Relaxed point defects in Si4NAlC4 (R3m)

Each is one defect in a periodic cell, named by the atoms that it adds and removes. Nearby atoms may have rearranged, and its site needn't be the most stable one. Unless it was free, the lattice is the bulk crystal's, which may come from another functional.

Si in place of one N atom (Al12C48N11Si49, charge +3), loosely relaxed in r2SCAN+rVV10:
120
Lattice="9.2302 5.3291 0 0 10.6581 0 0 3.5527 12.6073" pbc="T T T"
N 1.527 2.738 1.742
N 5.951 5.326 1.706
N 3.01 5.37 1.712
N 4.61 7.99 1.736
N 7.582 8.163 1.698
N 6.086 10.669 1.712
N 9.192 10.704 1.74
N 4.558 13.324 1.74
N 1.544 7.988 1.761
N 3.075 10.649 1.763
N 7.606 13.287 1.751
Al 4.436 4.439 2.431
Al 1.521 4.547 2.449
Al 6.164 7.093 2.435
Al 7.617 9.899 2.441
Al 6.044 12.358 2.444
Al 3.092 7.106 2.458
Al 9.137 7.671 2.512
Al 4.616 9.744 2.459
Al 3.027 12.416 2.467
Al 9.214 12.482 2.467
Al 1.7 9.667 2.616
Al 7.033 14.813 2.607
Si 8.909 16.122 2.924
C 0.052 1.659 4.387
C 1.582 4.397 4.409
C 4.699 4.405 4.392
C 0.071 7.08 4.427
C 3.133 7.062 4.422
C 6.185 7.094 4.404
C 7.762 9.734 4.404
C 4.684 9.755 4.422
C 3.141 12.395 4.427
C 6.218 12.435 4.404
C 7.829 15.129 4.39
C 1.695 9.685 4.585
Si 1.639 2.63 5.027
Si 0.055 5.303 5.035
Si 3.129 5.3 5.027
Si 6.177 5.366 5.044
Si 4.648 7.983 5.03
Si 7.686 7.969 5.035
Si 6.211 10.635 5.029
Si 4.669 13.298 5.037
Si 7.781 13.258 5.033
Si 1.619 7.921 5.093
Si 3.182 10.634 5.092
Si 0.186 10.571 5.206
C 0.033 5.311 6.934
C 3.111 5.304 6.925
C 4.643 7.983 6.929
C 7.729 7.969 6.924
C 6.193 10.652 6.926
C 1.554 13.296 6.924
C 4.648 13.312 6.93
C 7.727 13.327 6.92
C 6.196 15.976 6.924
C 1.572 7.955 6.976
C 0.039 10.64 7.013
C 3.127 10.653 6.975
Si 0.024 3.542 7.54
Si 4.636 6.211 7.54
Si 6.175 8.875 7.534
Si 7.724 11.535 7.538
Si 3.104 14.195 7.538
Si 6.178 14.203 7.54
Si 1.568 6.188 7.561
Si 0.037 8.843 7.583
Si 3.105 8.868 7.562
Si 1.593 11.539 7.584
Si 4.654 11.544 7.559
Si 7.714 16.867 7.567
C 4.62 6.214 9.438
C 6.157 8.88 9.44
C 4.626 11.551 9.447
C 7.699 11.554 9.442
C 3.078 14.202 9.445
C 6.158 14.215 9.436
C 0.002 3.548 9.462
C 1.547 6.204 9.462
C 0.004 8.875 9.462
C 3.081 8.879 9.455
C 1.548 11.549 9.471
C 7.694 16.875 9.459
Si 1.548 4.438 10.047
Si 4.612 9.778 10.048
Si 7.677 9.781 10.031
Si 6.15 12.443 10.047
Si 0.006 7.105 10.062
Si 3.081 7.106 10.057
Si 6.147 7.105 10.055
Si 1.539 9.769 10.066
Si 0.001 12.426 10.053
Si 3.088 12.434 10.071
Si 4.612 15.1 10.05
Si 7.69 15.095 10.06
C 4.584 9.789 11.945
C 6.122 12.455 11.941
C 1.522 4.454 12.012
C 3.056 7.119 11.966
C 6.123 7.112 11.964
C 1.51 9.792 11.967
C 7.64 9.799 11.995
C 3.06 12.444 11.978
C 9.212 12.451 11.968
C 4.58 15.109 11.96
C 7.666 15.112 11.967
C 9.203 17.766 12.017
Si 9.186 8.904 12.353
Si 3.047 8.904 12.538
Si 6.084 8.88 12.548
Si 7.652 11.607 12.542
Si 6.119 14.222 12.538
Si 4.581 6.221 12.556
Si 1.516 6.253 12.56
Si 1.539 11.557 12.59
Si 4.601 11.555 12.562
Si 3.066 14.202 12.59
Si 9.206 14.235 12.56
Si 7.64 16.878 12.57

Si in place of one N atom (Al12C48N11Si49, charge +5), loosely relaxed in r2SCAN+rVV10:
120
Lattice="9.2302 5.3291 0 0 10.6581 0 0 3.5527 12.6073" pbc="T T T"
N 1.572 2.705 1.733
N 0 5.331 1.736
N 3.075 5.324 1.712
N 6.095 5.333 1.736
N 1.566 7.943 1.736
N 4.62 7.989 1.733
N 7.659 8.036 1.735
N 3.135 10.661 1.734
N 6.156 10.655 1.711
N 4.61 13.318 1.733
N 7.666 13.273 1.738
Al 4.535 4.423 2.439
Al 1.562 4.51 2.441
Al 3.13 7.041 2.439
Al 0.001 7.097 2.448
Al 4.696 9.752 2.439
Al 7.669 9.84 2.441
Al 3.085 12.435 2.449
Al 6.101 12.371 2.439
Al 0 2.239 2.52
Al 6.145 7.107 2.451
Al 1.972 9.522 2.544
Al 7.264 14.855 2.542
Si 0.003 10.649 3.319
C 0 1.673 4.444
C 1.533 4.416 4.406
C 4.642 4.445 4.402
C 0.001 7.08 4.409
C 3.062 7.124 4.403
C 6.134 7.118 4.41
C 7.699 9.745 4.405
C 1.448 9.822 4.446
C 4.589 9.773 4.403
C 3.097 12.446 4.409
C 6.171 12.452 4.403
C 7.782 15.152 4.446
Si 1.609 2.672 5.05
Si 0 5.303 5.035
Si 3.077 5.329 5.024
Si 1.509 7.925 5.05
Si 4.594 8.005 5.036
Si 6.152 10.658 5.025
Si 4.636 13.335 5.035
Si 6.109 5.391 5.051
Si 7.62 8.002 5.05
Si 3.119 10.718 5.051
Si 7.721 13.255 5.051
Si 9.227 15.992 5.435
C 3.076 5.33 6.917
C 1.529 8.006 6.928
C 4.608 7.996 6.924
C 7.695 7.983 6.935
C 3.062 10.657 6.93
C 6.15 10.659 6.917
C 9.229 10.654 6.929
C 1.531 13.312 6.935
C 4.619 13.325 6.923
C 7.698 13.335 6.929
C 6.165 15.988 6.93
C 9.228 15.987 7.162
Si 1.538 6.211 7.537
Si 4.605 6.225 7.541
Si 3.077 8.88 7.549
Si 6.138 8.888 7.538
Si 9.228 8.886 7.543
Si 7.688 11.539 7.538
Si 4.62 11.554 7.541
Si 3.088 14.216 7.537
Si 6.149 14.21 7.548
Si 1.581 11.57 7.62
Si 9.229 14.161 7.623
Si 7.644 16.9 7.621
C 1.538 6.223 9.437
C 4.615 6.219 9.435
C 3.073 8.883 9.439
C 6.146 8.881 9.439
C 4.613 11.548 9.435
C 7.69 11.552 9.438
C 3.082 14.209 9.438
C 6.155 14.212 9.439
C 0 3.552 9.467
C 1.554 11.55 9.485
C 9.229 14.194 9.483
C 7.674 16.88 9.486
Si 1.562 4.455 10.015
Si 3.079 7.108 10.045
Si 4.607 9.776 10.046
Si 7.665 9.784 10.014
Si 6.147 12.437 10.045
Si 4.619 15.105 10.044
Si 9.229 17.744 10.037
Si 6.134 7.111 10.067
Si 1.542 9.761 10.067
Si 3.092 12.44 10.067
Si 9.229 12.425 10.068
Si 7.684 15.09 10.068
C 1.557 4.451 11.981
C 3.076 7.106 11.954
C 6.144 7.108 11.974
C 1.536 9.769 11.966
C 4.613 9.773 11.956
C 7.669 9.781 11.981
C 3.083 12.437 11.973
C 6.151 12.435 11.954
C 9.228 12.43 11.975
C 4.614 15.102 11.954
C 7.69 15.098 11.967
C 9.228 17.744 11.994
Si 9.229 8.883 12.175
Si 1.543 6.241 12.545
Si 3.077 8.881 12.532
Si 6.128 8.873 12.549
Si 1.562 11.534 12.549
Si 7.686 11.57 12.546
Si 3.101 14.202 12.547
Si 6.152 14.21 12.532
Si 4.606 6.214 12.55
Si 4.622 11.543 12.55
Si 9.229 14.214 12.554
Si 7.667 16.863 12.55

Si in place of one N atom (Al12C48N11Si49, charge -1), loosely relaxed in r2SCAN+rVV10:
120
Lattice="9.2302 5.3291 0 0 10.6581 0 0 3.5527 12.6073" pbc="T T T"
N 1.581 2.759 1.749
N 3.078 5.314 1.737
N 6.04 5.298 1.748
N 1.614 7.886 1.748
N 7.65 8.086 1.749
N 3.195 10.627 1.748
N 6.156 10.643 1.737
N 7.62 13.216 1.746
N 0.001 5.347 1.752
N 4.644 7.964 1.753
N 4.588 13.292 1.753
Si 0.001 10.641 1.872
Al 4.552 4.402 2.467
Al 1.55 4.494 2.467
Al 3.131 7.046 2.467
Al 0.002 7.144 2.47
Al 6.199 7.065 2.47
Al 4.682 9.732 2.467
Al 7.683 9.822 2.468
Al 3.033 12.395 2.469
Al 6.102 12.377 2.467
Al 0.002 2.042 2.574
Al 1.789 9.612 2.574
Al 7.446 14.942 2.574
C 1.539 4.438 4.437
C 4.605 4.42 4.436
C 0.001 7.104 4.442
C 3.086 7.085 4.435
C 6.163 7.085 4.442
C 4.627 9.75 4.435
C 7.693 9.767 4.437
C 3.068 12.414 4.441
C 6.145 12.414 4.436
C 0.001 1.818 4.519
C 1.587 9.73 4.519
C 7.644 15.057 4.519
Si 0 5.325 5.037
Si 3.076 5.316 5.041
Si 4.622 7.975 5.036
Si 6.154 10.644 5.042
Si 4.608 13.303 5.036
Si 9.229 15.974 5.003
Si 1.543 2.666 5.066
Si 6.136 5.311 5.065
Si 1.549 7.97 5.065
Si 7.687 7.995 5.066
Si 3.094 10.64 5.065
Si 7.681 13.298 5.065
C -0.001 5.315 6.943
C 3.075 5.315 6.946
C 4.609 7.979 6.941
C 6.153 10.644 6.947
C 4.618 13.307 6.941
C 9.229 15.974 6.935
C 1.538 7.969 6.959
C 7.679 7.988 6.961
C 3.092 10.649 6.959
C 1.55 13.317 6.961
C 7.689 13.299 6.959
C 6.136 15.977 6.959
Si 1.543 11.532 7.544
Si 9.228 14.198 7.549
Si 7.684 16.861 7.543
Si 1.535 6.203 7.556
Si 4.607 6.207 7.561
Si 3.075 8.869 7.554
Si 6.141 8.868 7.555
Si 9.229 8.869 7.555
Si 4.619 11.537 7.561
Si 7.692 11.532 7.556
Si 3.086 14.197 7.556
Si 6.151 14.197 7.555
C 1.538 6.211 9.444
C 6.138 8.864 9.443
C 1.548 11.526 9.437
C 7.692 11.54 9.444
C 3.092 14.194 9.444
C 7.682 16.855 9.436
C 0 3.54 9.457
C 4.611 6.206 9.458
C -0.001 8.87 9.452
C 3.077 8.868 9.455
C 4.619 11.534 9.459
C 6.154 14.196 9.455
Si 1.562 4.439 10.042
Si 7.666 9.768 10.042
Si -0.001 12.394 10.038
Si 3.075 7.093 10.07
Si 6.152 7.092 10.066
Si 1.537 9.756 10.065
Si 4.611 9.759 10.07
Si 3.076 12.422 10.067
Si 6.154 12.423 10.071
Si 9.229 12.421 10.067
Si 4.618 15.088 10.07
Si 7.691 15.085 10.066
C 1.582 4.454 11.913
C 7.645 9.782 11.913
C -0.001 12.368 11.909
C 3.078 7.097 11.969
C 6.151 7.091 11.976
C 1.539 9.752 11.967
C 4.608 9.76 11.971
C 3.078 12.422 11.976
C 6.15 12.426 11.971
C 9.229 12.424 11.976
C 4.621 15.089 11.97
C 7.69 15.081 11.968
Si 0 3.538 12.375
Si 1.539 6.211 12.583
Si 0.001 8.875 12.579
Si 3.076 8.869 12.571
Si 6.146 8.866 12.582
Si 1.544 11.528 12.582
Si 4.621 11.53 12.581
Si 7.69 11.538 12.583
Si 3.084 14.197 12.582
Si 6.155 14.198 12.571
Si 4.609 16.86 12.58
Si 7.687 16.857 12.581

Si in place of one N atom (Al12C48N11Si49, charge +2, atomic moments summing to 0.5 μB), loosely relaxed in r2SCAN+rVV10:
120
Lattice="9.2302 5.3291 0 0 10.6581 0 0 3.5527 12.6073" pbc="T T T"
N 1.57 2.735 1.744
N -0.001 5.348 1.748
N 3.079 5.326 1.725
N 4.634 7.982 1.747
N 7.655 8.068 1.743
N 6.15 10.658 1.725
N 4.594 13.31 1.747
N 6.077 5.318 1.751
N 1.595 7.92 1.758
N 3.153 10.645 1.753
N 7.638 13.255 1.756
Si 0.009 10.631 1.966
Al 4.543 4.417 2.46
Al 1.56 4.518 2.46
Al 3.135 7.048 2.464
Al 0.002 7.125 2.479
Al 6.167 7.093 2.472
Al 4.685 9.747 2.461
Al 7.669 9.848 2.459
Al 3.061 12.419 2.474
Al 6.095 12.378 2.463
Al 9.225 7.536 2.59
Al 1.898 9.553 2.645
Al 7.323 14.883 2.64
C 1.539 4.433 4.424
C 4.62 4.43 4.426
C 0.004 7.102 4.442
C 3.081 7.097 4.429
C 6.153 7.097 4.437
C 4.616 9.76 4.427
C 7.697 9.763 4.424
C 3.082 12.423 4.439
C 6.155 12.428 4.427
C 0.001 1.767 4.488
C 1.569 9.745 4.542
C 7.675 15.08 4.531
Si 0.002 5.323 5.041
Si 3.08 5.322 5.037
Si 4.612 7.987 5.042
Si 6.153 10.651 5.037
Si 4.621 13.316 5.042
Si 1.575 2.671 5.055
Si 6.128 5.339 5.073
Si 1.544 7.954 5.079
Si 7.658 8 5.056
Si 0.006 10.637 5.074
Si 3.107 10.664 5.077
Si 7.693 13.283 5.073
C 3.076 5.325 6.938
C 4.609 7.99 6.94
C 6.153 10.655 6.938
C 9.229 10.654 6.942
C 4.619 13.32 6.94
C 1.538 7.983 6.963
C 7.69 7.991 6.951
C 0 10.654 6.963
C 3.085 10.658 6.965
C 1.538 13.319 6.951
C 7.691 13.316 6.959
C 6.147 15.988 6.96
Si 6.14 8.882 7.548
Si 9.229 8.884 7.549
Si 3.087 14.21 7.549
Si 1.537 6.21 7.555
Si 4.607 6.22 7.558
Si 0 8.873 7.565
Si 3.076 8.879 7.561
Si 1.542 11.545 7.558
Si 4.621 11.55 7.561
Si 7.691 11.541 7.553
Si 6.151 14.209 7.559
Si 7.687 16.874 7.557
C 1.538 6.223 9.449
C 6.143 8.88 9.445
C 7.688 11.555 9.447
C 3.082 14.208 9.446
C 4.611 6.22 9.455
C 3.075 8.884 9.457
C 9.228 8.887 9.465
C 1.542 11.546 9.459
C 4.617 11.55 9.456
C 6.152 14.214 9.455
C 9.229 14.211 9.459
C 7.686 16.876 9.458
Si 1.559 4.456 10.033
Si 7.664 9.787 10.029
Si 9.228 17.754 10.039
Si 3.077 7.111 10.062
Si 6.146 7.108 10.064
Si 1.535 9.769 10.066
Si 4.609 9.776 10.063
Si 3.079 12.437 10.066
Si 6.148 12.442 10.062
Si 9.228 12.437 10.062
Si 4.615 15.104 10.063
Si 7.69 15.099 10.065
C 1.574 4.472 11.946
C 7.645 9.804 11.939
C 3.077 7.117 11.967
C 6.145 7.109 11.978
C 1.533 9.776 11.971
C 4.61 9.778 11.97
C 3.079 12.438 11.978
C 6.147 12.448 11.967
C 9.227 12.443 11.975
C 4.611 15.106 11.969
C 7.69 15.104 11.971
C 9.227 17.747 11.982
Si 9.221 8.929 12.314
Si 1.543 6.246 12.563
Si 4.604 6.218 12.57
Si 3.075 8.889 12.553
Si 6.132 8.877 12.571
Si 1.558 11.544 12.582
Si 4.622 11.548 12.57
Si 7.681 11.577 12.562
Si 3.091 14.204 12.575
Si 6.149 14.219 12.553
Si 9.228 14.223 12.571
Si 7.669 16.872 12.579

Si in place of one N atom (Al12C48N11Si49, charge +4, atomic moments summing to 0.5 μB), loosely relaxed in r2SCAN+rVV10:
120
Lattice="9.2302 5.3291 0 0 10.6581 0 0 3.5527 12.6073" pbc="T T T"
N 1.553 2.736 1.737
N 6.017 5.326 1.723
N 3.039 5.365 1.711
N 4.614 7.99 1.733
N 7.62 8.107 1.718
N 6.103 10.656 1.71
N 9.206 10.683 1.738
N 4.58 13.325 1.737
N 7.626 13.269 1.744
N 1.543 7.983 1.751
N 3.085 10.657 1.75
Al 4.472 4.44 2.432
Al 1.547 4.547 2.442
Al 6.153 7.101 2.443
Al 7.627 9.877 2.438
Al 6.061 12.352 2.438
Al 3.101 7.098 2.45
Al 9.191 7.692 2.549
Al 4.631 9.744 2.45
Al 3.05 12.429 2.46
Al 9.217 12.457 2.459
Al 1.744 9.648 2.553
Al 7.087 14.79 2.607
Si 8.955 16.119 3.098
C 0.028 1.664 4.415
C 1.562 4.403 4.405
C 4.681 4.419 4.395
C 0.044 7.079 4.42
C 3.106 7.085 4.415
C 6.169 7.101 4.409
C 7.741 9.734 4.402
C 4.649 9.761 4.415
C 3.123 12.415 4.419
C 6.201 12.443 4.401
C 7.807 15.138 4.418
C 1.604 9.735 4.538
Si 1.63 2.647 5.041
Si 0.034 5.302 5.036
Si 3.111 5.313 5.025
Si 4.629 7.99 5.032
Si 7.659 7.981 5.05
Si 6.188 10.641 5.026
Si 4.656 13.311 5.036
Si 7.759 13.253 5.046
Si 6.15 5.375 5.056
Si 1.576 7.924 5.07
Si 3.158 10.665 5.069
Si 0.136 10.592 5.301
C 0.021 5.315 6.931
C 3.099 5.313 6.921
C 4.63 7.987 6.927
C 7.716 7.975 6.932
C 6.178 10.653 6.921
C 1.548 13.301 6.929
C 4.639 13.315 6.926
C 7.717 13.328 6.926
C 6.184 15.979 6.93
C 1.558 7.976 6.955
C 3.102 10.652 6.954
C 0.024 10.646 7.071
Si 0.016 3.546 7.541
Si 1.558 6.197 7.55
Si 4.626 6.215 7.541
Si 6.16 8.878 7.537
Si 7.711 11.534 7.539
Si 3.101 14.203 7.538
Si 6.168 14.203 7.545
Si 0.023 8.837 7.6
Si 3.096 8.872 7.557
Si 4.641 11.545 7.55
Si 1.59 11.55 7.6
Si 7.689 16.878 7.587
C 4.621 6.215 9.437
C 3.08 8.88 9.449
C 6.154 8.879 9.44
C 4.623 11.548 9.441
C 7.698 11.55 9.441
C 3.083 14.204 9.441
C 6.159 14.211 9.438
C 0.003 3.549 9.464
C 1.545 6.211 9.45
C 0.004 8.87 9.471
C 1.553 11.547 9.476
C 7.688 16.874 9.468
Si 1.558 4.445 10.03
Si 4.613 9.776 10.047
Si 7.673 9.781 10.024
Si 0.001 12.418 10.042
Si 6.152 12.438 10.046
Si 4.617 15.101 10.047
Si 0.005 7.099 10.063
Si 3.082 7.106 10.051
Si 6.145 7.105 10.059
Si 1.543 9.764 10.067
Si 3.092 12.435 10.068
Si 7.69 15.091 10.063
C 6.138 12.443 11.947
C 1.541 4.454 11.995
C 3.065 7.114 11.96
C 6.134 7.109 11.968
C 1.522 9.782 11.968
C 4.601 9.78 11.95
C 7.655 9.789 11.992
C 3.072 12.44 11.975
C 9.22 12.442 11.97
C 4.596 15.105 11.957
C 7.675 15.104 11.967
C 9.215 17.754 12.003
Si 9.209 8.893 12.25
Si 3.062 8.896 12.534
Si 7.672 11.588 12.547
Si 6.131 14.213 12.534
Si 1.528 6.249 12.554
Si 4.593 6.218 12.551
Si 6.108 8.874 12.552
Si 1.549 11.547 12.571
Si 4.612 11.548 12.557
Si 3.082 14.202 12.57
Si 9.216 14.225 12.556
Si 7.652 16.87 12.561

N in place of one C atom (Al25C99N26Si100, charge +1), relaxed in r2SCAN+rVV10:
250
Lattice="-15.3837 0 0 -7.6918 -13.3227 0 -7.6918 -4.4409 12.6073" pbc="T T T"
N -23.076 -13.322 1.758
N -19.999 -13.323 1.756
N -16.922 -13.32 1.757
N -13.845 -13.32 1.757
N -10.768 -13.323 1.756
N -21.538 -10.658 1.756
N -18.462 -10.658 1.758
N -12.306 -10.658 1.758
N -9.229 -10.658 1.756
N -15.384 -10.646 1.78
N -19.997 -7.994 1.757
N -16.912 -7.999 1.78
N -13.855 -7.999 1.78
N -10.77 -7.994 1.757
N -7.692 -7.993 1.754
N -18.459 -5.329 1.757
N -15.384 -5.327 1.758
N -12.309 -5.329 1.757
N -9.231 -5.329 1.754
N -6.153 -5.329 1.754
N -16.922 -2.663 1.756
N -13.845 -2.663 1.756
N -10.768 -2.664 1.754
N -7.692 -2.663 1.754
N -4.615 -2.664 1.754
Al -16.93 -11.551 2.472
Al -13.838 -11.551 2.472
Al -20.004 -11.548 2.477
Al -10.764 -11.548 2.477
Al -7.692 -11.546 2.479
Al -18.469 -8.885 2.472
Al -15.384 -8.881 2.481
Al -12.299 -8.885 2.472
Al -9.228 -8.882 2.476
Al -6.156 -8.882 2.476
Al -16.923 -6.207 2.472
Al -13.845 -6.207 2.472
Al -10.767 -6.215 2.475
Al -7.692 -6.216 2.475
Al -4.617 -6.215 2.475
Al -9.23 -3.552 2.475
Al -6.154 -3.552 2.475
Al -15.384 -3.546 2.477
Al -12.306 -3.549 2.475
Al -3.077 -3.549 2.475
Al -13.846 -0.887 2.479
Al -10.771 -0.889 2.476
Al -7.692 -0.89 2.475
Al -4.613 -0.889 2.475
Al -1.538 -0.887 2.479
C -24.615 -14.209 4.443
C -21.536 -14.209 4.443
C -18.457 -14.203 4.439
C -15.384 -14.204 4.438
C -12.31 -14.203 4.439
C -23.076 -11.543 4.443
C -19.997 -11.543 4.441
C -16.915 -11.519 4.437
C -13.852 -11.519 4.437
C -10.771 -11.543 4.441
C -21.53 -8.88 4.438
C -18.435 -8.886 4.437
N -15.383 -8.88 4.446
C -12.332 -8.886 4.437
C -9.237 -8.88 4.438
C -19.994 -6.218 4.438
C -16.904 -6.234 4.437
C -13.864 -6.234 4.437
C -10.773 -6.218 4.438
C -7.692 -6.216 4.438
C -18.457 -3.557 4.438
C -15.384 -3.553 4.441
C -12.311 -3.557 4.438
C -9.23 -3.551 4.438
C -6.153 -3.551 4.438
Si -23.076 -13.321 5.044
Si -19.999 -13.322 5.044
Si -16.919 -13.321 5.043
Si -13.849 -13.321 5.043
Si -10.769 -13.322 5.044
Si -21.538 -10.656 5.044
Si -9.23 -10.656 5.044
Si -19.996 -7.99 5.043
Si -10.771 -7.99 5.043
Si -7.692 -7.991 5.041
Si -18.462 -5.331 5.043
Si -12.306 -5.331 5.043
Si -9.23 -5.328 5.04
Si -6.154 -5.328 5.04
Si -16.923 -2.663 5.044
Si -13.844 -2.663 5.044
Si -10.768 -2.664 5.041
Si -7.692 -2.663 5.04
Si -4.616 -2.664 5.041
Si -18.468 -10.661 5.05
Si -15.384 -10.681 5.057
Si -12.3 -10.661 5.05
Si -16.943 -7.98 5.057
Si -13.825 -7.98 5.057
Si -15.384 -5.319 5.05
C -16.921 -13.318 6.946
C -13.847 -13.318 6.946
C -15.384 -10.64 6.937
C -19.995 -7.993 6.946
C -16.907 -8.001 6.937
C -13.86 -8.001 6.937
C -10.772 -7.993 6.946
C -7.692 -7.992 6.946
C -18.458 -5.331 6.946
C -12.309 -5.331 6.946
C -9.231 -5.328 6.946
C -6.153 -5.328 6.946
C -10.768 -2.664 6.946
C -7.692 -2.663 6.946
C -4.616 -2.664 6.946
C -23.075 -13.321 6.952
C -19.998 -13.321 6.951
C -10.769 -13.321 6.951
C -21.537 -10.657 6.951
C -18.461 -10.657 6.951
C -12.306 -10.657 6.95
C -9.23 -10.657 6.951
C -15.384 -5.327 6.951
C -16.922 -2.664 6.951
C -13.845 -2.664 6.951
Si -26.153 -15.099 7.556
Si -23.075 -15.098 7.558
Si -19.998 -15.099 7.556
Si -16.922 -15.099 7.556
Si -13.845 -15.099 7.556
Si -24.613 -12.434 7.558
Si -21.537 -12.434 7.558
Si -18.462 -12.436 7.559
Si -15.384 -12.436 7.555
Si -12.305 -12.436 7.559
Si -23.075 -9.768 7.556
Si -20.002 -9.769 7.559
Si -16.929 -9.773 7.564
Si -13.838 -9.773 7.564
Si -10.766 -9.769 7.559
Si -21.538 -7.104 7.556
Si -18.462 -7.103 7.555
Si -15.384 -7.096 7.564
Si -12.305 -7.103 7.554
Si -9.229 -7.104 7.556
Si -20 -4.44 7.556
Si -16.924 -4.437 7.559
Si -13.844 -4.437 7.559
Si -10.767 -4.44 7.556
Si -7.692 -4.44 7.556
C -26.152 -15.099 9.463
C -23.075 -15.098 9.465
C -19.998 -15.099 9.463
C -16.922 -15.098 9.46
C -13.845 -15.098 9.46
C -24.613 -12.434 9.465
C -21.538 -12.434 9.465
C -18.461 -12.435 9.463
C -15.384 -12.43 9.456
C -12.306 -12.435 9.463
C -23.075 -9.769 9.463
C -19.999 -9.77 9.463
C -16.922 -9.77 9.46
C -13.845 -9.77 9.46
C -10.768 -9.77 9.463
C -21.537 -7.105 9.46
C -18.457 -7.107 9.456
C -15.384 -7.105 9.46
C -12.31 -7.107 9.456
C -9.23 -7.105 9.46
C -19.999 -4.441 9.46
C -16.922 -4.439 9.463
C -13.845 -4.439 9.463
C -10.769 -4.441 9.46
C -7.692 -4.441 9.46
Si -24.614 -14.211 10.075
Si -21.537 -14.211 10.075
Si -18.46 -14.212 10.074
Si -15.384 -14.212 10.072
Si -12.307 -14.212 10.074
Si -23.075 -11.546 10.075
Si -20.001 -11.547 10.076
Si -16.923 -11.548 10.074
Si -13.844 -11.548 10.074
Si -10.767 -11.547 10.076
Si -21.538 -8.881 10.074
Si -18.462 -8.882 10.074
Si -15.384 -8.882 10.075
Si -12.305 -8.882 10.074
Si -9.229 -8.881 10.074
Si -19.999 -6.217 10.072
Si -16.923 -6.215 10.074
Si -13.845 -6.215 10.074
Si -10.768 -6.217 10.072
Si -7.692 -6.216 10.074
Si -18.462 -3.553 10.074
Si -15.384 -3.551 10.076
Si -12.305 -3.553 10.074
Si -9.229 -3.553 10.074
Si -6.154 -3.553 10.074
C -29.229 -16.876 11.984
C -26.152 -16.875 11.985
C -23.075 -16.872 11.992
C -19.998 -16.875 11.985
C -16.922 -16.876 11.984
C -27.69 -14.212 11.985
C -24.613 -14.211 11.991
C -21.538 -14.211 11.991
C -18.46 -14.212 11.985
C -15.384 -14.21 11.983
C -26.148 -11.549 11.992
C -23.075 -11.547 11.991
C -20.002 -11.549 11.992
C -16.923 -11.547 11.983
C -13.844 -11.547 11.983
C -24.613 -8.882 11.985
C -21.537 -8.882 11.985
C -18.461 -8.883 11.983
C -15.383 -8.882 11.982
C -12.306 -8.883 11.983
C -23.075 -6.217 11.984
C -19.997 -6.218 11.983
C -16.921 -6.217 11.983
C -13.846 -6.217 11.983
C -10.77 -6.218 11.983
Si -26.154 -15.1 12.583
Si -23.075 -15.095 12.589
Si -19.997 -15.1 12.583
Si -16.921 -15.099 12.583
Si -13.846 -15.099 12.583
Si -24.61 -12.436 12.589
Si -21.541 -12.436 12.589
Si -18.46 -12.436 12.584
Si -15.384 -12.434 12.583
Si -12.307 -12.436 12.584
Si -23.075 -9.767 12.583
Si -20 -9.769 12.584
Si -16.922 -9.77 12.583
Si -13.845 -9.77 12.583
Si -10.767 -9.769 12.584
Si -21.537 -7.104 12.583
Si -18.46 -7.105 12.583
Si -15.384 -7.105 12.583
Si -12.307 -7.105 12.583
Si -9.23 -7.104 12.583
Si -20 -4.441 12.583
Si -16.923 -4.44 12.584
Si -13.844 -4.44 12.584
Si -10.768 -4.441 12.583
Si -7.692 -4.441 12.585
